Relaxed structures from a DFT study of these cases:
- tricarbonyl(2,3-dimethylbutadiene)ruthenium adsorbed on a full inhibitor layer of butylphosphonic acid (bound by BuPO3H2 → PC4H10O3* + ½ H2; 5.4 per nm²) on bare Cu(111)
- the reaction Ru(dmbd)(CO)3 → Ru(CO)3* + dmbd* (Ru(dmbd)(CO)3 = tricarbonyl(2,3-dimethylbutadiene)ruthenium) at a full inhibitor layer of butylphosphonic acid (bound by BuPO3H2 → PC4H10O3* + ½ H2; 5.4 per nm²) on bare Cu(111)
- the reaction Ru(dmbd)(CO)3 → Ru(dmbd)(CO)2* + CO* (Ru(dmbd)(CO)3 = tricarbonyl(2,3-dimethylbutadiene)ruthenium) at a full inhibitor layer of butylphosphonic acid (bound by BuPO3H2 → PC4H10O3* + ½ H2; 5.4 per nm²) on bare Cu(111)
- the reaction [C4H10O3P]* + Ru(dmbd)(CO)3 → [C4H10O3P]Ru(dmbd)(CO)2* + CO (Ru(dmbd)(CO)3 = tricarbonyl(2,3-dimethylbutadiene)ruthenium) at a full inhibitor layer of butylphosphonic acid (bound by BuPO3H2 → PC4H10O3* + ½ H2; 5.4 per nm²) on bare Cu(111)
- tricarbonyl(2,3-dimethylbutadiene)ruthenium adsorbed on a full inhibitor layer of butylphosphonic acid (bound by BuPO3H2 → PC4H10O3* + ½ H2; 5.4 per nm²), less one molecule per cell, on bare Cu(111)
- the reaction Ru(dmbd)(CO)3 → Ru(dmbd)(CO)2* + CO* (Ru(dmbd)(CO)3 = tricarbonyl(2,3-dimethylbutadiene)ruthenium) at a full inhibitor layer of butylphosphonic acid (bound by BuPO3H2 → PC4H10O3* + ½ H2; 5.4 per nm²), less one molecule per cell, on bare Cu(111)
- the reaction [C4H10O3P]* + Ru(dmbd)(CO)3 → [C4H10O3P]Ru(dmbd)(CO)2* + CO (Ru(dmbd)(CO)3 = tricarbonyl(2,3-dimethylbutadiene)ruthenium) at a full inhibitor layer of butylphosphonic acid (bound by BuPO3H2 → PC4H10O3* + ½ H2; 5.4 per nm²), less one molecule per cell, on bare Cu(111)
- the reaction Ru(dmbd)(CO)3 → Ru(CO)3* + dmbd* (Ru(dmbd)(CO)3 = tricarbonyl(2,3-dimethylbutadiene)ruthenium) at a full inhibitor layer of butylphosphonic acid (bound by BuPO3H2 → PC4H10O3* + ½ H2; 5.4 per nm²), less one molecule per cell, on bare Cu(111)

They can include metastable forms and reference structures, such as a clean host or a free molecule. Learned potentials proposed many of the starting structures, and made any amorphous part.

A slab (C41Cu108H90O27P8Ru), relaxed in r2SCAN+rVV10 with the first 54 atoms held:
275
Lattice="13.0813 0 0 -6.5407 11.3288 0 0 0 35" pbc="T T F"
Cu 2.907 0 6
Cu 7.267 0 6
Cu 11.628 0 6
Cu 0.727 1.259 6
Cu 5.087 1.259 6
Cu 9.448 1.259 6
Cu -1.454 2.518 6
Cu 2.907 2.518 6
Cu 7.267 2.518 6
Cu 0.727 3.776 6
Cu 5.087 3.776 6
Cu 9.448 3.776 6
Cu -1.454 5.035 6
Cu 2.907 5.035 6
Cu 7.267 5.035 6
Cu -3.634 6.294 6
Cu 0.727 6.294 6
Cu 5.087 6.294 6
Cu -1.454 7.553 6
Cu 2.907 7.553 6
Cu 7.267 7.553 6
Cu -3.634 8.811 6
Cu 0.727 8.811 6
Cu 5.087 8.811 6
Cu -5.814 10.07 6
Cu -1.453 10.07 6
Cu 2.907 10.07 6
Cu 1.454 0 8.055
Cu 5.814 0 8.055
Cu 10.174 0 8.055
Cu -0.727 1.259 8.055
Cu 3.634 1.259 8.055
Cu 7.994 1.259 8.055
Cu 1.454 2.518 8.055
Cu 5.814 2.518 8.055
Cu 10.174 2.518 8.055
Cu -0.727 3.776 8.055
Cu 3.634 3.776 8.055
Cu 7.994 3.776 8.055
Cu -2.907 5.035 8.055
Cu 1.454 5.035 8.055
Cu 5.814 5.035 8.055
Cu -0.727 6.294 8.055
Cu 3.634 6.294 8.055
Cu 7.994 6.294 8.055
Cu -2.907 7.553 8.055
Cu 1.454 7.553 8.055
Cu 5.814 7.553 8.055
Cu -5.087 8.811 8.055
Cu -0.727 8.811 8.055
Cu 3.634 8.811 8.055
Cu -2.907 10.07 8.055
Cu 1.454 10.07 8.055
Cu 5.814 10.07 8.055
Cu 4.35 0.01 10.138
Cu 2.191 1.238 10.092
Cu 10.876 1.24 10.09
Cu 6.533 1.263 10.149
Cu -0.019 2.498 10.075
Cu 4.364 2.496 10.085
Cu 8.727 2.509 10.142
Cu 2.167 3.759 10.091
Cu 6.55 3.769 10.124
Cu -0.005 5.001 10.122
Cu 4.352 5.033 10.09
Cu 8.717 5.006 10.087
Cu -2.182 6.254 10.087
Cu 6.525 6.285 10.113
Cu -0.002 7.521 10.073
Cu 8.712 7.564 10.089
Cu -2.207 8.813 10.084
Cu 2.168 8.765 10.084
Cu 4.362 10.038 10.082
Cu -0.009 10.069 10.067
Cu 2.163 11.318 10.072
Cu 6.529 11.287 10.076
Cu 10.902 3.758 10.16
Cu 2.164 6.276 10.16
Cu 4.332 7.522 10.159
Cu 6.518 8.802 10.155
Cu -4.385 10.058 10.173
Cu 0.734 1.196 12.011
Cu -3.605 6.312 12.027
Cu -1.47 7.539 12.029
Cu 0.687 8.794 12.038
Cu 2.887 10.011 12.015
Cu 9.426 1.178 12.137
Cu 11.625 2.445 12.138
Cu 2.9 2.464 12.08
Cu 0.727 3.662 12.126
Cu 5.108 3.768 12.055
Cu 2.887 5.02 12.118
Cu 7.286 5.026 12.131
Cu 7.271 7.575 12.112
Cu -1.45 10.066 12.078
Cu 0.733 11.299 12.121
Cu 5.044 11.265 12.06
Cu 2.907 0.004 12.183
Cu 5.132 1.239 12.238
Cu 7.285 2.539 12.18
Cu 9.505 3.743 12.209
Cu -1.457 5.012 12.209
Cu 0.694 6.238 12.164
Cu 5.091 6.249 12.183
Cu -3.606 8.81 12.207
Cu 5.039 8.771 12.175
Cu 2.826 7.515 12.281
Cu 7.233 10.051 12.263
O 3.642 3.553 13.663
O 8.272 6.112 13.701
O 11.787 0.913 13.806
O -0.341 5.642 13.923
O 0.225 9.262 13.89
O 2.771 0.067 14.137
O 8.75 0.448 14.077
O 7.71 2.744 14.089
O 4.513 8.61 14.08
O 0.666 3.339 14.155
O 5.238 6.18 14.22
O -3.156 8.938 14.219
O 5.142 1.642 14.313
O 10.037 4.409 14.257
O 1.965 7.474 14.32
O 6.805 10.318 14.31
P 4.421 2.887 14.819
P 9.214 5.582 14.802
P 12.593 0.185 14.892
P 8.397 1.686 14.928
P 0.34 4.651 14.875
H 5.379 4.852 14.921
P 5.152 7.534 14.937
H -3.008 7.632 14.857
P 1.131 8.611 14.928
H 6.752 8.935 14.941
H 2.217 10.482 14.943
H 5.016 0.265 14.993
H 0.616 2.049 14.969
H 9.943 3.141 15.036
H 1.847 6.195 14.956
P -3.191 10.278 14.975
O -2.902 6.706 15.29
O 6.6 8.013 15.344
O 5.416 3.949 15.393
O 1.655 5.293 15.429
O -1.739 10.701 15.421
O 0.484 1.227 15.548
O 9.703 2.297 15.556
O 2.083 9.691 15.556
H 2.614 1.788 15.868
H -0.543 7.294 15.935
H 4.295 10.294 15.894
H -1.392 3.537 16.003
H 7.566 4.354 15.96
H 6.754 0.406 16.052
C 3.346 2.525 16.198
C 8.241 5.164 16.241
H 3.374 6.723 16.225
C -0.669 4.292 16.316
C 0.119 8.083 16.304
H -4.967 9.485 16.305
C 4.999 11.044 16.259
C 7.423 1.21 16.361
H 2.818 3.465 16.386
H 7.624 6.057 16.395
H 10.966 0.623 16.467
H -1.237 5.199 16.544
C 4.265 7.296 16.477
H -0.518 8.955 16.489
C -4.054 10.033 16.528
H 6.796 2.08 16.582
H 3.92 8.279 16.809
H -4.356 11.023 16.879
H 5.442 5.637 17.219
H -2.866 8.353 17.216
H 4.536 1.084 17.291
H 0.678 2.911 17.287
H 9.636 3.949 17.357
H 1.444 6.781 17.409
H 6.191 9.605 17.356
H 2.302 11.267 17.379
C 4.061 2.055 17.467
C 0.085 3.791 17.548
C 9.015 4.834 17.516
C 5.715 10.575 17.527
C 8.19 0.782 17.612
C 5.027 6.58 17.589
C 0.838 7.672 17.587
C -3.273 9.289 17.613
H 4.863 2.756 17.728
H 9.69 5.66 17.769
H 6.516 11.277 17.782
H 0.787 4.556 17.897
H 5.875 7.192 17.919
H 1.526 8.468 17.897
H -2.417 9.892 17.936
H 8.833 1.599 17.956
H 2.23 1.341 18.339
H 11.471 2.698 18.276
H 0.009 10.93 18.336
H 7.332 3.816 18.375
H 3.265 5.681 18.412
H -0.884 6.65 18.365
H 8.068 8.36 18.448
H 3.924 9.807 18.444
C 3.095 1.942 18.641
C 7.224 0.378 18.721
C -0.884 3.421 18.667
C 8.06 4.581 18.677
C -0.155 7.394 18.709
C 4.76 10.465 18.711
C 4.107 6.285 18.769
C -4.178 8.978 18.801
H 10.855 0.119 18.903
H 2.697 2.937 18.874
H -1.463 4.307 18.95
H 7.481 5.49 18.865
H -0.729 8.304 18.91
H 6.586 1.234 18.966
H 3.673 7.223 19.138
H -4.627 9.911 19.163
H 5.182 4.585 19.582
H -3.028 7.328 19.61
H 4.087 0.318 19.681
H 0.313 1.906 19.656
H 9.318 3.219 19.805
H 1.077 5.993 19.817
H 5.842 8.946 19.824
H 1.966 10.307 19.777
C 3.732 1.333 19.881
C -0.2 2.841 19.896
C 4.808 5.561 19.906
C -3.469 8.269 19.946
C 8.757 4.145 19.958
C 0.51 6.913 19.991
C 5.435 9.951 19.974
C 1.377 11.205 19.98
H 4.594 1.92 20.209
H 0.546 3.534 20.296
H 9.461 4.906 20.304
H 5.663 6.134 20.274
H 6.264 10.6 20.267
H 8.598 0.632 20.383
H 1.208 7.66 20.375
H -2.661 8.884 20.352
H 3.024 1.283 20.712
H -0.92 2.632 20.69
H 4.133 5.405 20.75
H 8.037 3.974 20.762
H -0.228 6.709 20.771
H -4.159 8.042 20.761
H 4.733 9.905 20.808
H 0.654 10.956 20.761
H 2.972 3.823 21.742
H 5.025 3.392 21.97
O 3.191 8.04 22.025
H 1.737 4.952 22.324
C 2.387 4.124 22.61
O 7.308 6.411 22.59
C 3.74 7.358 22.767
H 1.739 3.282 22.876
C 5.244 3.115 23.001
H 4.932 2.075 23.141
H 6.323 3.157 23.146
C 6.291 6.357 23.12
C 3.226 4.489 23.797
C 4.549 3.996 23.997
Ru 4.611 6.213 24.02
H 1.79 5.886 24.575
C 2.728 5.392 24.802
C 5.22 4.445 25.186
H 6.272 4.195 25.268
C 4.901 7.479 25.425
H 2.855 5.156 25.852
H 4.694 4.457 26.133
O 5.056 8.198 26.302

A slab (C41Cu108H90O27P8Ru), relaxed in r2SCAN+rVV10 with the first 54 atoms held:
275
Lattice="13.0813 0 0 -6.5407 11.3288 0 0 0 35" pbc="T T F"
Cu 2.907 0 6
Cu 7.267 0 6
Cu 11.628 0 6
Cu 0.727 1.259 6
Cu 5.087 1.259 6
Cu 9.448 1.259 6
Cu -1.454 2.518 6
Cu 2.907 2.518 6
Cu 7.267 2.518 6
Cu 0.727 3.776 6
Cu 5.087 3.776 6
Cu 9.448 3.776 6
Cu -1.454 5.035 6
Cu 2.907 5.035 6
Cu 7.267 5.035 6
Cu -3.634 6.294 6
Cu 0.727 6.294 6
Cu 5.087 6.294 6
Cu -1.454 7.553 6
Cu 2.907 7.553 6
Cu 7.267 7.553 6
Cu -3.634 8.811 6
Cu 0.727 8.811 6
Cu 5.087 8.811 6
Cu -5.814 10.07 6
Cu -1.453 10.07 6
Cu 2.907 10.07 6
Cu 1.454 0 8.055
Cu 5.814 0 8.055
Cu 10.174 0 8.055
Cu -0.727 1.259 8.055
Cu 3.634 1.259 8.055
Cu 7.994 1.259 8.055
Cu 1.454 2.518 8.055
Cu 5.814 2.518 8.055
Cu 10.174 2.518 8.055
Cu -0.727 3.776 8.055
Cu 3.634 3.776 8.055
Cu 7.994 3.776 8.055
Cu -2.907 5.035 8.055
Cu 1.454 5.035 8.055
Cu 5.814 5.035 8.055
Cu -0.727 6.294 8.055
Cu 3.634 6.294 8.055
Cu 7.994 6.294 8.055
Cu -2.907 7.553 8.055
Cu 1.454 7.553 8.055
Cu 5.814 7.553 8.055
Cu -5.087 8.811 8.055
Cu -0.727 8.811 8.055
Cu 3.634 8.811 8.055
Cu -2.907 10.07 8.055
Cu 1.454 10.07 8.055
Cu 5.814 10.07 8.055
Cu 8.696 0.003 10.09
Cu 2.181 1.225 10.081
Cu 10.895 1.262 10.076
Cu -0.018 2.506 10.072
Cu 4.347 2.474 10.074
Cu 8.709 2.524 10.145
Cu 2.155 3.758 10.085
Cu 6.552 3.753 10.089
Cu 0.004 5.031 10.137
Cu 4.341 5.014 10.073
Cu 8.724 5.011 10.084
Cu -2.175 6.288 10.121
Cu 6.528 6.276 10.09
Cu -0.004 7.525 10.086
Cu 4.358 7.519 10.12
Cu 8.711 7.549 10.09
Cu -2.196 8.804 10.11
Cu 2.18 8.776 10.088
Cu 4.358 10.039 10.074
Cu -0.009 10.082 10.089
Cu 6.527 11.282 10.087
Cu 6.514 1.245 10.175
Cu 10.892 3.778 10.153
Cu 2.181 6.278 10.156
Cu 6.526 8.794 10.166
Cu -4.389 10.038 10.158
Cu -2.204 11.318 10.159
Cu 0.707 1.2 12.015
Cu 5.091 3.708 12.006
Cu 0.758 8.828 12.025
Cu 2.895 10.059 12.037
Cu 5.058 11.316 12.041
Cu 9.458 1.26 12.091
Cu -1.439 2.497 12.142
Cu 2.858 2.454 12.055
Cu 0.706 3.708 12.122
Cu 2.903 4.96 12.132
Cu 7.254 4.973 12.075
Cu 5.084 6.173 12.122
Cu -3.622 6.278 12.055
Cu -1.439 7.542 12.124
Cu 7.245 7.531 12.122
Cu -1.452 10.09 12.114
Cu 7.262 2.513 12.188
Cu 9.485 3.755 12.243
Cu -1.442 5.065 12.169
Cu 0.785 6.262 12.206
Cu 2.905 7.529 12.197
Cu -3.632 8.757 12.176
Cu 5.06 8.751 12.166
Cu -3.686 11.281 12.18
Cu 0.754 11.324 12.21
Cu 5.042 1.236 12.268
Cu 7.188 10.029 12.292
O 7.961 6.059 13.67
O -0.472 8.626 13.688
O 2.984 3.398 13.819
O 10.996 0.306 13.889
O 3.98 8.125 13.91
O -0.133 2.934 14.044
O 7.07 2.552 14.141
O -1.103 5.26 14.095
O 4.978 5.816 14.148
O -4.26 11.06 14.075
O 7.681 0.093 14.232
O -3.478 8.65 14.212
O 4.557 1.479 14.312
O 9.441 4.135 14.319
O 1.255 6.887 14.255
O 6.275 9.937 14.345
P 8.721 5.379 14.83
P 0.451 8.074 14.796
H 4.515 0.1 14.946
H -0.108 1.639 14.905
P 3.795 2.668 14.897
P -0.432 4.178 14.913
P 4.645 7.126 14.867
H -3.374 7.327 14.931
P -3.602 9.996 14.937
H 1.317 10.114 14.866
P 5.402 11.054 14.932
P 7.652 1.437 14.981
H 9.313 2.757 14.993
H 4.911 4.521 14.98
H 1.148 5.598 15.011
H 6.15 8.669 14.972
O 1.432 9.184 15.288
O 9.107 1.861 15.417
O -3.372 6.436 15.425
O 5.951 7.764 15.444
O -2.169 10.507 15.355
O -0.214 0.849 15.524
O 0.906 4.746 15.514
O 4.762 3.708 15.564
H 2.026 1.444 15.87
H 6.916 4.264 15.868
H -1.227 6.872 15.929
H 2.904 6.003 15.972
H 3.769 9.728 16
H 11.014 2.92 16.074
C 7.639 5.009 16.201
C -0.537 7.664 16.224
H 7.715 9.128 16.204
H 5.878 0.653 16.321
C 2.734 2.183 16.253
C 3.616 6.764 16.292
C 4.426 10.534 16.338
C -1.384 3.717 16.367
H 7.101 5.944 16.383
H -1.134 8.567 16.392
H 10.32 0.071 16.519
C 6.792 1.201 16.538
H 2.165 3.091 16.474
H 3.04 7.667 16.515
C -4.497 9.729 16.469
H -1.994 4.595 16.597
H -4.878 10.702 16.793
H 6.491 2.194 16.884
H -3.3 8.099 17.24
H 1.428 10.848 17.239
H 3.912 0.716 17.326
H 8.836 3.585 17.311
H 4.977 5.404 17.271
H 0.844 6.411 17.315
H 0.025 2.418 17.362
H 5.796 9.276 17.437
C 3.436 1.682 17.516
C 8.351 4.552 17.477
C 4.365 6.27 17.529
C 0.225 7.293 17.494
C 7.575 0.465 17.626
C -0.598 3.281 17.603
C -3.735 9.036 17.598
C 5.181 10.161 17.612
H 9.143 5.264 17.739
H 4.237 2.376 17.798
H 0.903 8.108 17.777
H 8.44 1.064 17.933
H 0.075 4.083 17.923
H 5.047 7.047 17.892
H -2.902 9.665 17.932
H 5.865 10.974 17.886
H 2.667 5.157 18.224
H 6.53 3.811 18.346
H -1.463 6.251 18.314
H 1.613 0.926 18.374
H 10.834 2.148 18.381
H 7.592 8.104 18.399
H 3.5 9.128 18.464
H -0.71 10.901 18.495
C 7.378 4.438 18.646
C 3.389 5.877 18.631
C -0.738 7.008 18.641
C 2.465 1.543 18.683
C -1.549 2.916 18.739
C 6.681 0.18 18.83
H -1.321 7.911 18.847
C -4.669 8.733 18.767
C 4.224 9.895 18.768
H 2.048 2.529 18.922
H 6.957 5.427 18.859
H 2.807 6.755 18.932
H -2.162 3.789 18.988
H 3.638 10.8 18.961
H -5.135 9.665 19.108
H 6.253 1.125 19.188
H 4.567 4.333 19.597
H -3.559 7.08 19.627
H 1.277 9.848 19.643
H 8.425 2.872 19.723
H 0.524 5.628 19.742
H -3.053 11.262 19.717
H -0.277 1.5 19.782
C 4.077 5.278 19.847
C 3.112 0.939 19.92
C 8.013 3.869 19.906
C -0.046 6.546 19.914
C -3.986 8.038 19.936
H 5.484 8.526 19.889
C -0.836 2.416 19.988
C 4.932 9.458 20.043
C 0.856 10.802 19.971
H 4.843 5.952 20.239
H 3.962 1.542 20.251
H 8.828 4.506 20.261
H 0.652 7.301 20.281
H -3.17 8.646 20.338
H 8.221 0.079 20.358
H -0.125 3.16 20.359
H 5.651 10.213 20.371
H 7.283 3.791 20.715
H 3.363 5.09 20.651
H -0.769 6.347 20.709
H 8.392 7.843 20.747
H 2.406 0.869 20.751
H 11.537 2.201 20.792
H 0.176 10.597 20.801
H 4.221 9.295 20.856
H 4.632 3.108 21.837
H 2.537 3.383 21.779
O 2.471 7.605 22.146
O 6.714 6.27 22.339
H 1.27 4.402 22.484
C 2.001 3.62 22.697
C 4.945 2.823 22.84
C 3.119 6.95 22.83
H 6.027 2.935 22.908
H 4.715 1.761 22.973
H 1.44 2.726 22.989
C 5.756 6.133 22.955
C 2.901 4.024 23.826
C 4.268 3.629 23.909
Ru 4.168 5.845 23.979
H 1.43 5.292 24.748
C 2.418 4.868 24.886
H 6.069 3.934 25.044
C 4.999 4.106 25.051
C 4.478 7.103 25.385
H 2.652 4.63 25.917
H 4.552 4.069 26.036
O 4.651 7.815 26.264

A slab (C37Cu108H80O24P7Ru), relaxed in r2SCAN+rVV10 with the first 54 atoms held:
257
Lattice="13.0813 0 0 -6.5407 11.3288 0 0 0 32.5" pbc="T T F"
Cu 2.907 0 6
Cu 7.267 0 6
Cu 11.628 0 6
Cu 0.727 1.259 6
Cu 5.087 1.259 6
Cu 9.448 1.259 6
Cu -1.454 2.518 6
Cu 2.907 2.518 6
Cu 7.267 2.518 6
Cu 0.727 3.776 6
Cu 5.087 3.776 6
Cu 9.448 3.776 6
Cu -1.454 5.035 6
Cu 2.907 5.035 6
Cu 7.267 5.035 6
Cu -3.634 6.294 6
Cu 0.727 6.294 6
Cu 5.087 6.294 6
Cu -1.454 7.553 6
Cu 2.907 7.553 6
Cu 7.267 7.553 6
Cu -3.634 8.811 6
Cu 0.727 8.811 6
Cu 5.087 8.811 6
Cu -5.814 10.07 6
Cu -1.453 10.07 6
Cu 2.907 10.07 6
Cu 1.454 0 8.056
Cu 5.814 0 8.056
Cu 10.174 0 8.056
Cu -0.727 1.259 8.056
Cu 3.634 1.259 8.056
Cu 7.994 1.259 8.056
Cu 1.454 2.518 8.056
Cu 5.814 2.518 8.056
Cu 10.174 2.518 8.056
Cu -0.727 3.776 8.056
Cu 3.634 3.776 8.056
Cu 7.994 3.776 8.056
Cu -2.907 5.035 8.056
Cu 1.454 5.035 8.056
Cu 5.814 5.035 8.056
Cu -0.727 6.294 8.056
Cu 3.634 6.294 8.056
Cu 7.994 6.294 8.056
Cu -2.907 7.553 8.056
Cu 1.454 7.553 8.056
Cu 5.814 7.553 8.056
Cu -5.087 8.811 8.056
Cu -0.727 8.811 8.056
Cu 3.634 8.811 8.056
Cu -2.907 10.07 8.056
Cu 1.454 10.07 8.056
Cu 5.814 10.07 8.056
Cu 4.344 0.004 10.09
Cu 2.177 1.236 10.145
Cu 6.534 1.236 10.095
Cu 10.901 1.228 10.094
Cu 0 2.506 10.084
Cu 4.336 2.507 10.083
Cu 8.737 2.49 10.122
Cu 2.163 3.751 10.122
Cu 6.539 3.762 10.09
Cu 10.896 3.77 10.116
Cu 0.004 5.04 10.11
Cu 4.351 5.023 10.107
Cu 8.72 4.992 10.089
Cu -2.178 6.277 10.139
Cu 2.156 6.295 10.104
Cu 6.521 6.264 10.094
Cu -0.028 7.541 10.109
Cu 4.368 7.527 10.116
Cu 8.709 7.519 10.066
Cu -2.185 8.795 10.08
Cu 2.191 8.815 10.103
Cu 6.514 8.807 10.13
Cu -4.377 10.051 10.114
Cu -0.017 10.072 10.094
Cu 4.357 10.059 10.141
Cu 2.159 11.31 10.112
Cu 6.543 11.299 10.105
Cu 0.75 1.245 12.109
Cu 9.458 1.218 12.136
Cu 5.065 1.252 12.085
Cu 7.297 2.494 12.079
Cu 11.617 2.489 12.068
Cu 0.714 3.769 12.12
Cu 5.072 3.767 12.081
Cu 2.881 5.038 12.094
Cu 7.255 4.985 12.106
Cu 9.45 6.239 12.076
Cu 7.242 7.525 12.061
Cu 2.893 7.562 12.107
Cu -3.664 8.734 12.059
Cu 0.721 8.839 12.072
Cu -1.464 10.074 12.069
Cu 5.122 11.303 12.134
Cu 2.878 2.511 12.195
Cu 9.475 3.693 12.206
Cu -1.452 5.013 12.16
Cu 5.071 6.237 12.182
Cu 0.736 6.379 12.166
Cu -1.468 7.562 12.19
Cu 5.07 8.784 12.19
Cu 7.292 9.991 12.208
Cu 2.887 10.055 12.172
Cu -3.64 11.285 12.161
Cu 0.676 11.315 12.176
O -0.382 0.937 13.816
O 5.538 2.469 13.75
O 8.206 5.914 13.75
O 9.645 0.066 13.903
O -0.232 4.173 13.903
O -2.566 10.526 13.908
O -2.391 8.001 14.055
O 4.349 8.567 14.097
O 5.116 6.143 14.233
O 0.489 6.618 14.165
O 0.6 11.294 14.245
O 9.319 3.7 14.299
O -5.779 10.057 14.296
O 3.096 2.454 14.398
H 2.29 3.855 14.732
P 0.518 5.22 14.743
P 8.92 5.078 14.825
H -2.684 6.711 14.806
P -2.249 9.334 14.812
P 0.292 0.064 14.881
P 8.499 0.224 14.907
P 4.542 2.652 14.9
O 2.049 4.81 14.85
H -0.246 10.199 14.89
H 2.095 1.391 15.018
H 8.868 2.421 15.017
H 4.84 4.883 14.952
P 4.967 7.483 14.965
H 6.751 8.748 14.986
O -2.892 5.855 15.313
O -0.799 9.496 15.376
O 4.714 4.055 15.549
O 6.378 7.957 15.491
O 1.471 0.834 15.574
O 8.554 1.637 15.581
H 4.978 10.378 15.82
H 4.747 0.539 15.918
H -4.237 8.774 15.934
H 1.859 9.43 15.912
H 7.033 4.269 15.975
H 3.115 6.608 16.096
C 5.706 11.084 16.231
C 4.897 1.563 16.267
H -1.379 3.494 16.302
C 7.871 4.913 16.26
C -3.306 9.248 16.26
C 2.115 10.425 16.292
H 11.712 0.69 16.432
C -0.083 5.201 16.433
H 7.456 5.91 16.445
C 3.967 7.21 16.431
H 5.967 1.677 16.473
H -0.913 5.902 16.507
H -3.565 10.273 16.547
H 3.166 10.408 16.581
H 0.276 3.078 16.711
H 3.57 8.183 16.731
C -0.518 3.813 16.9
H 0.732 5.59 17.052
H -2.372 7.489 17.113
H 0.203 10.826 17.222
H 2.994 1.757 17.28
H 9.039 3.406 17.279
H 5.086 5.582 17.318
H 6.966 9.655 17.253
C -2.694 8.483 17.436
C 4.059 1.861 17.513
C 8.577 4.373 17.502
C 6.365 10.535 17.498
C 1.257 10.784 17.507
C 4.664 6.544 17.618
H 4.214 2.902 17.818
H 9.386 5.055 17.785
H -1.792 8.998 17.784
H 8.073 0.454 17.863
H -6.023 11.282 17.899
H 5.501 7.169 17.951
H 8.515 7.786 18.222
H 4.697 9.362 18.155
H 10.858 2.116 18.28
H 1.157 8.777 18.256
H -2.249 11.221 18.342
H 6.771 3.58 18.353
C -0.871 3.804 18.382
H 2.864 5.696 18.422
H -1.633 4.568 18.575
C -3.686 8.333 18.584
C 1.43 9.769 18.631
C 5.341 10.149 18.559
C 4.418 0.932 18.665
H -0.575 1.693 18.749
C 7.61 4.214 18.669
C 3.69 6.327 18.772
H 4.686 11.003 18.766
H 5.482 1.047 18.901
C -1.359 2.447 18.862
H 7.178 5.191 18.912
H -4.049 9.325 18.882
H 2.489 9.716 18.908
H 0.012 4.109 18.954
H 3.239 7.288 19.051
O 0.267 6.698 19.396
H -2.726 6.624 19.513
H -0.469 10.07 19.639
H 2.516 1.086 19.695
H 8.66 2.618 19.694
H 6.611 8.788 19.67
H 4.758 4.712 19.753
C -3.087 7.62 19.787
C 3.584 1.19 19.91
H 11.423 2.463 19.913
C 8.271 3.617 19.904
C 5.981 9.663 19.852
C 0.6 10.106 19.862
C 4.342 5.694 19.993
H 9.111 4.235 20.235
H -2.234 8.177 20.184
H 0.828 11.112 20.225
H 3.749 2.206 20.281
H 6.617 10.438 20.29
H 5.157 6.317 20.373
C 0.427 6.63 20.529
H -3.814 7.505 20.594
H 5.229 9.387 20.593
H 3.834 0.495 20.715
H 7.568 3.536 20.736
H 0.791 9.41 20.68
H 3.618 5.57 20.802
H 0.474 3.215 20.86
H 2.148 3.593 21.28
C 1.172 3.334 21.687
H -1.301 4.476 21.8
H 1.268 2.36 22.177
Ru 0.616 6.558 22.427
C 2.181 7.654 22.392
O 3.128 8.301 22.38
C -0.702 4.803 22.643
C 0.661 4.345 22.669
H 3.423 4.346 22.814
C -0.685 7.899 22.827
O -1.471 8.686 23.103
H -1.26 4.906 23.566
C 1.508 4.935 23.651
C 2.963 4.596 23.769
H 3.516 5.423 24.213
H 3.08 3.732 24.43
C 0.902 5.911 24.514
H -0.072 5.719 24.948
H 1.572 6.465 25.161
